Relaxed structures from a DFT study of the I2 stacking fault on (0001) in a random wurtzite Al0.917Y0.083N alloy

They can include metastable forms and reference structures, such as a clean host or a free molecule. Learned potentials proposed many of the starting structures, and made any amorphous part.

The alloy (Al66N72Y6), relaxed in r2SCAN:
144
Lattice="9.5064 -5.4885 0 0 10.977 0 0 1.8295 15.1783" pbc="T T T"
Al 6.293 -1.917 0.247
Al 9.473 -1.941 0.222
Al 3.227 3.623 0.227
Al 6.297 3.704 0.238
Al 1.585 0.918 0.268
Al 4.669 0.932 0.265
Al 4.755 6.395 0.295
Al 7.916 6.376 0.295
Al 1.675 6.491 0.253
Al 0.049 9.234 0.283
Al 3.17 9.173 0.276
Y 7.876 0.905 0.36
N 9.3 -1.991 2.083
N 3.404 3.518 2.091
N 1.632 6.657 2.109
N 6.273 -1.877 2.184
N 1.599 0.934 2.178
N 4.779 0.883 2.173
N 6.389 3.65 2.156
N 4.745 6.389 2.212
N 7.887 6.361 2.219
N 0.015 9.238 2.185
N 3.179 9.204 2.19
N 7.941 0.902 2.6
Y 1.59 4.57 2.726
Al 9.475 -3.727 2.778
Al 7.861 -1.069 2.823
Al 4.754 -0.909 2.783
Al 3.213 1.788 2.787
Al 4.813 4.544 2.77
Al 7.93 4.556 2.791
Al 6.323 7.285 2.829
Al 3.203 7.399 2.788
Al 0.101 7.455 2.822
Al 1.605 10.103 2.801
Al 6.257 1.878 2.853
N 7.942 -1.238 4.661
N 4.755 -0.888 4.702
N 0.046 1.772 4.682
N 3.123 1.85 4.7
N 6.086 1.982 4.7
N 7.934 4.526 4.696
N 4.706 4.583 4.671
N 3.202 7.346 4.687
N 0.273 7.476 4.676
N 1.624 10.108 4.709
N 6.323 7.256 4.806
N 1.578 4.589 4.941
Y 7.943 0.902 5.197
Al 6.311 -1.845 5.301
Al 1.607 0.911 5.322
Al 4.672 0.948 5.332
Al 6.283 3.736 5.309
Al 7.993 6.344 5.276
Al 4.686 6.362 5.277
Al 0.071 9.2 5.336
Al 3.171 9.155 5.29
Al 0.02 3.551 5.358
Al 3.175 3.647 5.374
Al 1.657 6.451 5.389
N 4.505 6.27 7.143
N 8.172 6.271 7.145
N 6.341 -1.559 7.178
N 1.645 0.886 7.239
N 4.731 0.953 7.244
N 0.008 3.62 7.239
N 6.334 3.743 7.207
N 3.145 9.12 7.193
N 3.165 3.607 7.276
N 1.521 6.413 7.29
N 0.028 9.115 7.254
N 7.913 0.965 7.46
Al 4.675 -0.879 7.785
Al 0.087 1.803 7.823
Al 6.305 1.923 7.814
Al 7.977 4.538 7.832
Al 1.588 4.567 7.82
Al 3.101 7.297 7.831
Y 6.342 7.3 7.763
Al 1.588 10.044 7.845
Al 7.997 -0.886 7.861
Al 3.169 1.816 7.872
Al 9.5 1.848 7.934
Al 4.702 4.546 7.855
N 4.519 -1.043 9.684
N 8.156 -1.034 9.744
N 0.04 1.843 9.722
N 6.263 2.106 9.676
N 3.182 7.277 9.737
N 3.153 1.816 9.786
N 1.639 4.581 9.763
N 4.75 4.631 9.78
N 7.937 4.614 9.785
N 1.529 10.038 9.788
N 9.503 1.857 9.869
N 6.363 7.336 9.976
Y 6.323 0.015 10.325
Al -0.001 11.054 10.333
Al 7.997 -2.77 10.438
Al 3.089 -0.022 10.389
Al 1.59 2.765 10.373
Al 4.69 2.815 10.379
Al 7.852 2.785 10.362
Al 0.085 5.478 10.411
Al 3.182 5.493 10.39
Al 6.345 5.496 10.439
Al 1.654 8.195 10.368
Al 4.715 8.192 10.421
N 9.503 5.781 12.217
N 3.139 -0.005 12.319
N 7.659 2.588 12.287
N 4.667 2.716 12.292
N 1.583 2.8 12.289
N 0.024 5.498 12.346
N 3.208 5.459 12.329
N 6.352 5.473 12.341
N 1.849 8.095 12.258
N 4.795 8.22 12.331
N 7.924 -2.689 12.352
N 6.257 -0.065 12.523
Y 0.02 9.166 12.765
Al 7.863 0.815 12.948
Al 1.594 1.004 12.912
Al 6.202 3.643 12.905
Al 0.006 3.657 12.936
Al 3.146 3.656 12.917
Al 4.768 6.404 12.927
Al 7.909 6.474 12.928
Al 3.26 9.14 12.931
Al 6.334 -1.872 12.995
Al 4.706 0.914 12.974
Al 1.652 6.362 12.958
N 7.903 0.681 14.803
N 1.617 0.957 14.83
N 0.003 3.581 14.835
N 3.116 3.653 14.816
N 6.102 3.774 14.776
N 4.739 6.446 14.826
N 7.923 6.393 14.843
N 3.245 9.187 14.836
N 4.74 0.935 14.876
N 1.587 6.408 14.926
N 6.331 9.07 14.896
N 0.169 9.282 14.92

The alloy (Al66N72Y6), relaxed in r2SCAN:
144
Lattice="9.5064 -5.4885 0 0 10.977 0 1.5844 -0.9148 15.1793" pbc="T T T"
Al 6.292 -1.92 0.242
Al 9.476 -1.945 0.223
Al 3.219 3.625 0.228
Al 6.293 3.708 0.236
Al 1.677 6.486 0.248
Al 3.166 -1.808 0.273
Al 1.578 0.922 0.271
Al 4.667 0.936 0.259
Y 7.874 0.918 0.35
Al 4.752 6.39 0.301
Al 7.914 6.374 0.303
Al 0.044 9.238 0.283
N 9.306 -1.998 2.082
N 3.395 3.524 2.093
N 1.637 6.651 2.105
N 6.271 -1.884 2.185
N 3.178 -1.777 2.186
N 1.596 0.936 2.183
N 4.778 0.886 2.162
N 6.388 3.653 2.151
N 9.519 3.752 2.186
N 4.743 6.385 2.22
N 7.887 6.36 2.229
N 7.942 0.903 2.586
Y 1.582 4.569 2.745
Al 9.475 -3.727 2.789
Al 7.862 -1.074 2.811
Al 1.61 -0.877 2.8
Al 4.752 -0.906 2.774
Al 3.215 1.792 2.782
Al 6.251 1.881 2.84
Al 9.615 1.969 2.812
Al 4.81 4.54 2.777
Al 7.927 4.554 2.799
Al 6.32 7.28 2.836
Al 3.201 7.4 2.792
N 9.553 -3.712 4.695
N 7.943 -1.242 4.651
N 1.64 -0.872 4.71
N 4.757 -0.879 4.689
N 3.131 1.857 4.69
N 6.081 1.986 4.68
N 9.791 1.993 4.664
N 7.933 4.521 4.708
N 4.703 4.572 4.682
N 3.2 7.351 4.691
N 6.315 7.247 4.825
N 1.559 4.587 4.965
Y 7.944 0.914 5.149
Al 3.194 -1.818 5.308
Al 6.308 -1.837 5.282
Al 1.622 0.915 5.302
Al 4.679 0.955 5.333
Al 6.284 3.718 5.328
Al 9.59 3.713 5.333
Al 4.665 6.349 5.277
Al 7.999 6.339 5.286
Al 9.506 -1.935 5.393
Al 3.161 3.644 5.382
Al 1.657 6.453 5.399
N 6.338 -1.555 7.144
N 4.463 6.241 7.145
N 8.177 -4.705 7.161
N 3.206 -1.848 7.229
N 1.685 0.897 7.196
N 4.753 0.971 7.248
N 6.34 3.711 7.238
N 9.571 3.65 7.245
N 9.46 -1.859 7.302
N 3.135 3.606 7.281
N 1.525 6.417 7.297
N 7.94 1.037 7.371
Y 6.297 7.284 7.684
Al 9.638 -3.72 7.818
Al 1.632 -0.906 7.81
Al 4.743 -0.842 7.831
Al 7.913 -0.785 7.829
Al 4.696 4.51 7.84
Al 7.992 4.532 7.832
Al 1.559 4.57 7.835
Al 3.188 1.823 7.874
Al 6.336 1.883 7.876
Al 9.516 1.871 7.908
Al 3.089 7.301 7.868
N 9.747 -3.775 9.701
N 1.631 -0.895 9.712
N 7.87 -0.685 9.694
N 4.759 4.513 9.74
N 4.74 -0.922 9.762
N 3.223 1.829 9.792
N 6.323 1.882 9.799
N 9.534 1.879 9.842
N 1.569 4.583 9.803
N 7.944 4.579 9.763
N 3.108 7.304 9.807
N 6.108 7.185 9.878
Al 3.228 5.443 10.345
Al 9.566 -5.521 10.364
Y 7.939 -2.747 10.412
Al 3.177 0.014 10.379
Al 9.452 0.036 10.361
Al 6.285 0.059 10.369
Al 1.664 2.736 10.394
Al 4.763 2.74 10.414
Al 7.924 2.76 10.4
Al 6.31 5.41 10.411
Al 4.664 8.224 10.431
Al 1.587 8.327 10.355
N 3.426 5.345 12.241
N 1.582 8.544 12.233
N 9.482 -5.435 12.296
N 9.255 -0.158 12.292
N 6.252 -0.033 12.287
N 3.165 0.055 12.292
N 4.785 2.71 12.343
N 7.93 2.747 12.312
N 1.593 2.754 12.334
N 6.394 5.44 12.325
N 4.705 8.239 12.355
N 7.842 -2.809 12.589
Y 1.612 6.436 12.761
Al 3.171 -1.732 12.935
Al 1.574 0.908 12.914
Al 4.728 0.907 12.919
Al 7.788 0.907 12.887
Al 6.348 3.646 12.936
Al 9.485 3.737 12.916
Al 4.85 6.385 12.914
Al 9.453 -1.922 12.974
Al 6.282 -1.827 12.994
Al 3.227 3.615 12.954
Al 7.912 6.347 13.005
N 9.491 -2.057 14.824
N 3.196 -1.783 14.846
N 1.577 0.834 14.821
N 4.694 0.908 14.818
N 7.68 1.039 14.76
N 6.318 3.698 14.833
N 9.502 3.653 14.836
N 4.832 6.435 14.826
N 6.32 -1.806 14.889
N 3.165 3.662 14.919
N 7.915 6.317 14.904
N 1.758 6.542 14.918

The alloy (Al66N72Y6), relaxed in r2SCAN:
144
Lattice="9.5064 -5.4885 0 0 10.977 0 -1.5844 -0.9148 15.1785" pbc="T T T"
Al 6.294 -1.92 0.245
Al 9.477 -1.946 0.218
Al 3.231 3.623 0.227
Al 6.293 3.707 0.235
Al 7.916 -4.608 0.303
Al 3.17 -1.808 0.28
Al 1.584 0.916 0.267
Al 4.669 0.937 0.263
Y 7.875 0.915 0.348
Al 4.755 6.392 0.303
Al 1.682 6.488 0.252
Al 0.051 9.231 0.282
N -0.206 3.49 2.077
N 3.406 3.52 2.092
N 6.388 3.652 2.149
N 1.637 6.653 2.111
N 7.888 -4.62 2.229
N 6.27 -1.884 2.185
N 3.179 -1.777 2.194
N 1.599 0.931 2.176
N 4.78 0.885 2.168
N 4.744 6.386 2.222
N 0.017 9.238 2.185
N 7.941 0.899 2.582
Y 1.584 4.562 2.725
Al 6.322 -3.695 2.837
Al 7.861 -1.071 2.811
Al 1.608 -0.876 2.807
Al 4.753 -0.907 2.779
Al -0.028 1.761 2.779
Al 3.212 1.789 2.781
Al 6.26 1.88 2.838
Al 4.815 4.542 2.78
Al 7.928 4.549 2.794
Al 3.203 7.399 2.798
Al 0.1 7.452 2.811
N 7.937 -1.239 4.649
N 1.633 -0.868 4.721
N 4.754 -0.877 4.699
N 0.051 1.777 4.681
N 3.117 1.856 4.688
N 6.093 1.989 4.675
N 7.932 4.514 4.702
N 4.708 4.583 4.687
N 3.2 7.349 4.701
N 0.267 7.475 4.659
N 6.323 -3.726 4.822
N 1.558 4.575 4.945
Y 7.938 0.901 5.189
Al 8.01 -4.643 5.261
Al 3.185 -1.815 5.312
Al 6.308 -1.838 5.291
Al 1.609 0.918 5.329
Al 4.675 0.975 5.308
Al 6.283 3.719 5.33
Al 4.679 6.361 5.294
Al 0.08 9.193 5.334
Al -0.006 3.549 5.381
Al 3.167 3.648 5.368
Al 1.641 6.443 5.367
N 8.212 -4.726 7.119
N 3.188 -1.84 7.232
N 6.331 -1.556 7.162
N 4.74 1.023 7.199
N 6.339 3.709 7.245
N 4.501 6.277 7.174
N 1.49 6.393 7.247
N 0.055 9.104 7.248
N 1.658 0.903 7.251
N -0.055 3.621 7.287
N 3.153 3.624 7.261
N 7.913 0.971 7.438
Y 6.389 -3.692 7.698
Al 1.609 -0.926 7.844
Al 4.727 -0.776 7.759
Al 7.998 4.528 7.808
Al 1.562 4.553 7.79
Al 3.044 7.279 7.815
Al 7.917 -0.849 7.913
Al 0.09 1.792 7.862
Al 3.179 1.848 7.869
Al 6.323 1.878 7.883
Al 4.7 4.538 7.856
Al -0.012 7.322 7.919
N 4.705 -0.648 9.632
N 1.588 4.521 9.716
N 7.953 4.593 9.715
N 2.932 7.197 9.704
N 1.579 -0.927 9.767
N 0.057 1.827 9.784
N 3.167 1.881 9.79
N 6.334 1.891 9.822
N 4.766 4.594 9.776
N 6.549 -3.746 9.897
N 7.91 -0.908 9.852
N -0.053 7.307 9.851
Al 6.274 0.048 10.349
Y 4.704 -2.704 10.404
Al 0.006 0.009 10.373
Al 3.12 0.068 10.357
Al 1.601 2.75 10.396
Al 4.749 2.775 10.406
Al 7.913 2.831 10.354
Al 0.072 5.443 10.36
Al 3.131 5.439 10.361
Al 6.387 5.452 10.42
Al 1.507 8.22 10.407
Al 8.014 -2.749 10.456
N 7.92 3.037 12.234
N 6.077 -0.163 12.277
N 0 0.048 12.288
N 3.09 -0.036 12.277
N 1.628 2.712 12.332
N 4.763 2.75 12.315
N 0.273 5.34 12.255
N 3.228 5.467 12.287
N 6.321 5.517 12.34
N 1.564 8.233 12.332
N 7.962 -2.732 12.384
N 4.671 -2.809 12.583
Y 7.952 0.927 12.757
Al 7.919 -4.589 12.928
Al 1.564 0.907 12.91
Al 4.619 0.909 12.885
Al 3.184 3.663 12.919
Al 6.322 3.72 12.934
Al 1.689 6.388 12.916
Al 0.011 9.233 12.921
Al 6.288 -1.929 12.965
Al 3.119 -1.825 13
Al 0.079 3.615 12.974
Al 4.749 6.349 13.001
N 7.92 -4.661 14.83
N 6.322 -2.058 14.818
N 0.035 -1.79 14.835
N 1.53 0.908 14.811
N 4.511 1.038 14.758
N 6.337 3.643 14.847
N 3.154 3.705 14.82
N 1.669 6.439 14.827
N 3.153 -1.805 14.892
N 0.01 3.662 14.936
N 4.747 6.317 14.902
N -1.407 6.536 14.914

The alloy (Al66N72Y6), relaxed in r2SCAN:
144
Lattice="9.5064 -5.4885 0 0 10.977 0 1.5844 0.9148 15.1802" pbc="T T T"
Al 9.442 -1.962 0.21
Al 3.216 3.63 0.238
Al 6.299 3.709 0.246
Al 6.302 -1.928 0.279
Al 3.192 -1.802 0.295
Al 1.592 0.911 0.255
Y 7.877 0.873 0.343
Al 4.685 0.951 0.271
Al 4.761 6.396 0.308
Al 7.923 6.36 0.316
Al 1.661 6.477 0.28
Al 0.058 9.222 0.285
N 9.271 -1.997 2.07
N 3.396 3.528 2.1
N 1.63 6.643 2.134
N 6.272 -1.878 2.206
N 1.596 0.936 2.169
N 4.779 0.891 2.178
N 6.385 3.657 2.156
N 9.527 3.748 2.19
N 4.75 6.391 2.227
N 7.886 6.354 2.24
N 3.184 9.207 2.206
N 7.94 0.899 2.588
Y 1.565 4.554 2.734
Al 9.472 -3.729 2.778
Al 7.853 -1.068 2.841
Al 4.755 -0.901 2.798
Al 3.208 1.793 2.782
Al 6.259 1.886 2.841
Al 9.607 1.965 2.824
Al 4.811 4.546 2.781
Al 7.929 4.548 2.8
Al 6.323 7.283 2.85
Al 3.201 7.398 2.798
Al 1.608 10.106 2.807
N 9.552 -3.709 4.681
N 7.936 -1.231 4.68
N 4.761 -0.876 4.722
N 3.112 1.858 4.688
N 6.086 1.994 4.678
N 9.782 1.993 4.677
N 7.927 4.516 4.707
N 4.702 4.583 4.683
N 3.201 7.355 4.698
N 1.63 10.116 4.718
N 6.318 7.258 4.834
N 1.559 4.591 4.954
Y 7.938 0.921 5.184
Al 6.312 -1.836 5.331
Al 1.605 0.92 5.329
Al 4.671 0.98 5.315
Al 6.273 3.724 5.333
Al 9.583 3.716 5.339
Al 7.999 6.338 5.269
Al 4.671 6.359 5.287
Al 3.177 9.162 5.31
Al 9.511 -1.939 5.386
Al 3.164 3.649 5.37
Al 1.657 6.454 5.395
N 8.184 6.249 7.126
N 6.346 -1.557 7.228
N 1.644 0.899 7.248
N 4.736 1.016 7.205
N 9.554 3.639 7.249
N 6.317 3.71 7.248
N 4.478 6.255 7.155
N 3.17 9.138 7.221
N 9.482 -1.88 7.274
N 3.144 3.606 7.257
N 1.534 6.413 7.298
N 7.941 1.009 7.422
Y 6.339 7.252 7.708
Al 4.701 -0.784 7.759
Al 7.972 4.523 7.814
Al 1.576 4.551 7.8
Al 1.598 10.062 7.846
Al 9.576 -3.713 7.854
Al 7.987 -0.818 7.873
Al 3.163 1.833 7.876
Al 6.324 1.874 7.872
Al 9.526 1.864 7.918
Al 4.67 4.527 7.862
Al 3.1 7.308 7.86
N 4.549 -0.711 9.602
N 8.148 -0.79 9.738
N 1.614 4.533 9.711
N 7.89 4.555 9.714
N 9.492 -3.702 9.763
N 3.124 1.858 9.786
N 6.324 1.859 9.782
N 9.566 1.886 9.83
N 4.696 4.55 9.771
N 3.16 7.336 9.788
N 1.543 10.059 9.771
N 6.31 7.092 9.893
Al 9.569 -1.864 10.338
Al 6.299 3.689 10.344
Al 9.443 3.707 10.335
Al 1.586 6.32 10.322
Al 3.176 9.219 10.275
Y 6.304 -1.76 10.4
Al 1.577 0.895 10.376
Al 4.714 0.999 10.359
Al 7.972 0.989 10.355
Al 3.142 3.649 10.381
Al 4.693 6.344 10.434
Al 7.93 6.335 10.415
N 9.275 3.793 12.225
N 1.575 6.114 12.226
N 3.484 9.286 12.162
N 9.509 -1.947 12.254
N 1.605 0.852 12.298
N 7.939 0.944 12.302
N 4.822 0.954 12.288
N 3.158 3.603 12.313
N 6.254 3.717 12.254
N 7.903 6.415 12.333
N 4.693 6.411 12.367
N 6.437 -1.795 12.588
Y 1.634 8.248 12.736
Al 9.474 -0.141 12.84
Al 3.267 0.042 12.888
Al 1.584 2.674 12.898
Al 4.747 2.754 12.894
Al 7.805 2.811 12.861
Al 6.311 5.516 12.911
Al 9.467 5.519 12.925
Al 7.965 -2.783 12.994
Al 6.381 0.048 12.996
Al 3.154 5.401 12.954
Al 4.846 8.259 12.981
N 9.459 -0.263 14.726
N 3.223 0.025 14.821
N 1.582 2.646 14.814
N 4.712 2.745 14.807
N 7.708 2.872 14.758
N 6.317 5.532 14.825
N 9.516 5.474 14.848
N 6.358 0.038 14.902
N 3.142 5.477 14.934
N 7.939 8.152 14.911
N 4.81 8.26 14.881
N 1.749 8.353 14.917

The alloy (Al66N72Y6), relaxed in r2SCAN:
144
Lattice="9.5064 -5.4885 0 0 10.977 0 -1.5844 0.9148 15.1786" pbc="T T T"
Al 9.451 -1.946 0.237
Al 4.688 0.929 0.245
Al 3.211 3.622 0.236
Al 6.286 3.712 0.242
Al 1.668 6.493 0.246
Al 6.3 -1.914 0.294
Al 3.194 -1.808 0.278
Al 1.6 0.911 0.286
Al 4.742 6.394 0.306
Al 7.902 6.379 0.308
Al 0.053 9.241 0.281
Y 7.88 0.926 0.38
N 9.286 -1.989 2.098
N 3.396 3.523 2.099
N 1.635 6.662 2.104
N 6.272 -1.879 2.217
N 3.192 -1.769 2.194
N 1.604 0.934 2.19
N 4.786 0.882 2.161
N 6.384 3.652 2.155
N 4.742 6.388 2.227
N 7.877 6.361 2.235
N 0.016 9.245 2.188
N 7.943 0.906 2.615
Y 1.578 4.575 2.726
Al 1.613 -0.873 2.806
Al 4.757 -0.902 2.802
Al -0.033 1.759 2.779
Al 3.216 1.789 2.784
Al 4.81 4.542 2.781
Al 7.925 4.552 2.799
Al 3.202 7.404 2.792
Al 0.11 7.464 2.824
Al 7.856 -1.065 2.85
Al 6.253 1.885 2.851
Al 6.319 7.282 2.855
N 7.932 -1.229 4.695
N 1.635 -0.862 4.718
N 4.763 -0.875 4.721
N 0.044 1.775 4.681
N 3.122 1.857 4.691
N 6.082 1.992 4.69
N 7.929 4.512 4.708
N 4.706 4.579 4.685
N 3.202 7.357 4.689
N 0.287 7.486 4.674
N 6.322 7.253 4.843
N 1.562 4.596 4.94
Y 7.946 0.929 5.179
Al 3.184 -1.814 5.308
Al 6.305 -1.836 5.339
Al 1.609 0.924 5.321
Al 4.672 0.972 5.332
Al 6.279 3.724 5.342
Al 8.009 6.329 5.279
Al 4.667 6.359 5.278
Al 0.082 9.205 5.34
Al 0.014 3.548 5.376
Al 3.159 3.65 5.368
Al 1.662 6.456 5.395
N 8.2 6.23 7.144
N 4.467 6.256 7.139
N 6.33 -1.573 7.243
N 1.65 0.911 7.234
N 4.736 1.001 7.229
N 3.18 9.138 7.213
N -0.008 3.605 7.26
N 3.131 3.612 7.256
N 6.327 3.709 7.265
N 1.532 6.419 7.293
N 0.059 9.122 7.251
N 7.936 1 7.422
Y 6.341 7.225 7.685
Al 1.619 -0.902 7.821
Al 4.689 -0.8 7.805
Al 7.989 -0.843 7.831
Al 4.66 4.531 7.838
Al 1.568 4.573 7.822
Al 0.08 1.781 7.859
Al 3.165 1.841 7.873
Al 6.323 1.865 7.882
Al 7.996 4.505 7.85
Al 0.016 7.348 7.917
Al 3.099 7.314 7.861
N 1.597 -0.871 9.712
N 8.154 -0.845 9.671
N 4.538 -0.749 9.677
N 1.597 4.599 9.749
N 4.677 4.558 9.724
N 0.002 1.801 9.778
N 6.324 1.846 9.801
N 3.139 1.882 9.777
N 7.949 4.497 9.782
N 3.169 7.343 9.78
N 0.034 7.371 9.829
N 6.339 7.023 9.865
Y 6.331 -1.824 10.348
Al 7.966 0.898 10.287
Al 6.258 3.703 10.308
Al 0.092 9.195 10.33
Al 3.129 -1.787 10.356
Al 1.605 0.923 10.37
Al 4.704 0.987 10.378
Al 0.064 3.648 10.36
Al 3.124 3.683 10.354
Al 4.697 6.334 10.411
Al 7.961 6.299 10.419
Al 1.579 6.41 10.386
N 7.889 0.629 12.211
N 6.083 3.805 12.2
N 0.278 9.298 12.208
N 3.247 -1.81 12.288
N 1.647 0.946 12.291
N 4.771 0.934 12.312
N -0.012 3.595 12.302
N 3.07 3.702 12.261
N 7.952 6.336 12.338
N 1.539 6.413 12.32
N 4.677 6.416 12.328
N 6.328 -1.946 12.523
Y 7.942 2.773 12.733
Al 6.308 -0.109 12.936
Al 0.097 0.044 12.921
Al 3.201 0.008 12.913
Al 1.571 2.739 12.897
Al 4.629 2.81 12.86
Al -0.017 5.406 12.917
Al 3.118 5.501 12.916
Al 6.271 5.534 12.906
Al 1.681 8.266 12.895
Al 7.934 -2.824 12.967
Al 4.732 8.192 12.987
N 6.297 -0.207 14.813
N 0.057 0.034 14.843
N 3.189 0.003 14.841
N 1.542 2.736 14.809
N 4.533 2.875 14.75
N 3.134 5.529 14.826
N 6.329 5.488 14.838
N 1.657 8.268 14.817
N 7.933 -2.837 14.871
N -0.022 5.484 14.914
N 4.724 8.171 14.902
N -1.419 8.375 14.908

The alloy (Al66N72Y6), relaxed in r2SCAN:
144
Lattice="9.5064 -5.4885 0 0 10.977 0 0 -1.8295 15.1652" pbc="T T T"
Al 3.225 3.625 0.239
Al 7.909 -4.598 0.3
Al 9.476 -1.968 0.25
Al 6.308 -1.931 0.297
Al 3.178 -1.813 0.302
Al 1.594 0.905 0.274
Al 4.681 0.936 0.278
Y 7.865 0.872 0.336
Al 6.292 3.734 0.271
Al 4.751 6.406 0.294
Al 1.659 6.486 0.254
Al 0.043 9.227 0.276
N 9.299 -1.993 2.109
N 3.403 3.524 2.1
N 1.632 6.657 2.111
N 7.881 -4.611 2.232
N 6.278 -1.881 2.219
N 3.183 -1.773 2.211
N 1.598 0.933 2.184
N 4.777 0.882 2.184
N 6.384 3.668 2.174
N 4.748 6.396 2.221
N 0.013 9.24 2.183
N 7.939 0.9 2.587
Y 1.587 4.572 2.74
Al 9.476 -3.729 2.79
Al 1.605 -0.875 2.805
Al 4.756 -0.906 2.803
Al 3.21 1.792 2.788
Al 6.257 1.887 2.842
Al 4.81 4.55 2.783
Al 7.929 4.557 2.799
Al 3.199 7.401 2.797
Al 0.099 7.456 2.813
Al 6.322 -3.692 2.859
Al 7.862 -1.066 2.85
N 7.934 -1.225 4.696
N 1.629 -0.863 4.712
N 4.763 -0.878 4.723
N 0.042 1.778 4.694
N 3.112 1.862 4.695
N 6.083 1.991 4.686
N 7.931 4.513 4.704
N 4.7 4.581 4.682
N 3.202 7.354 4.697
N 0.281 7.479 4.669
N 6.322 -3.718 4.845
N 1.56 4.593 4.959
Y 7.942 0.928 5.188
Al 8.004 -4.65 5.276
Al 3.178 -1.81 5.304
Al 6.308 -1.828 5.345
Al 1.606 0.917 5.326
Al 4.665 0.973 5.321
Al 6.275 3.727 5.33
Al 4.672 6.355 5.281
Al 0.08 9.201 5.336
Al 0.008 3.553 5.393
Al 3.161 3.653 5.381
Al 1.659 6.455 5.398
N 8.19 -4.754 7.133
N 4.487 6.244 7.141
N 3.172 -1.83 7.207
N 1.645 0.892 7.238
N 4.714 1.004 7.214
N 6.321 3.712 7.245
N 0.054 9.114 7.243
N 9.489 -1.876 7.291
N 6.336 -1.554 7.257
N 3.137 3.616 7.274
N 1.544 6.42 7.302
N 7.93 1.008 7.435
Y 6.348 -3.737 7.684
Al 1.599 -0.92 7.848
Al 4.68 -0.791 7.798
Al 0.073 1.761 7.838
Al 6.296 1.877 7.849
Al 7.988 4.496 7.838
Al 1.577 4.572 7.833
Al 3.128 7.324 7.828
Al 7.987 -0.819 7.883
Al 3.146 1.84 7.875
Al 4.677 4.526 7.868
Al 0.021 7.346 7.918
N 9.497 -3.728 9.731
N 4.515 -0.735 9.665
N 6.253 1.866 9.737
N 3.251 7.366 9.72
N 1.544 -0.92 9.766
N 8.154 -0.789 9.759
N 3.085 1.883 9.779
N 4.71 4.548 9.782
N 7.938 4.482 9.754
N 1.607 4.597 9.773
N 0.055 7.341 9.823
N 6.371 -3.911 9.858
Al 3.127 -1.792 10.347
Al 7.887 1.024 10.276
Al 0.067 3.577 10.308
Al 1.685 6.451 10.304
Al 7.961 -4.699 10.389
Y 6.312 -1.788 10.372
Al 1.567 0.893 10.378
Al 4.655 1.005 10.351
Al 3.135 3.674 10.392
Al 6.307 3.666 10.362
Al 4.751 6.349 10.412
Al 0.012 9.13 10.395
N 7.656 1.066 12.19
N -0.001 3.362 12.22
N 1.859 6.546 12.187
N 7.941 -4.697 12.294
N 3.242 -1.797 12.279
N 1.581 0.852 12.305
N 4.662 0.967 12.262
N 3.127 3.68 12.325
N 6.288 3.696 12.283
N 4.815 6.428 12.331
N 0.016 9.099 12.311
N 6.387 -1.79 12.578
Y 0.008 5.51 12.699
Al 7.929 -2.903 12.919
Al 0.012 -0.069 12.919
Al 3.162 -0.003 12.892
Al 6.214 0.102 12.929
Al 1.589 2.66 12.93
Al 4.723 2.78 12.896
Al 7.857 2.795 12.893
Al 3.253 5.527 12.911
Al 6.346 5.47 12.923
Al 1.672 8.274 12.893
Al 4.777 -2.738 12.989
N 7.911 -3.033 14.789
N 1.633 -2.719 14.821
N 0.008 -0.098 14.828
N 3.127 -0.011 14.802
N 6.105 0.163 14.807
N 7.914 2.747 14.824
N 4.73 2.799 14.808
N 3.231 5.525 14.824
N 4.759 -2.746 14.893
N 1.576 2.732 14.915
N 6.327 5.428 14.851
N 0.149 5.611 14.888
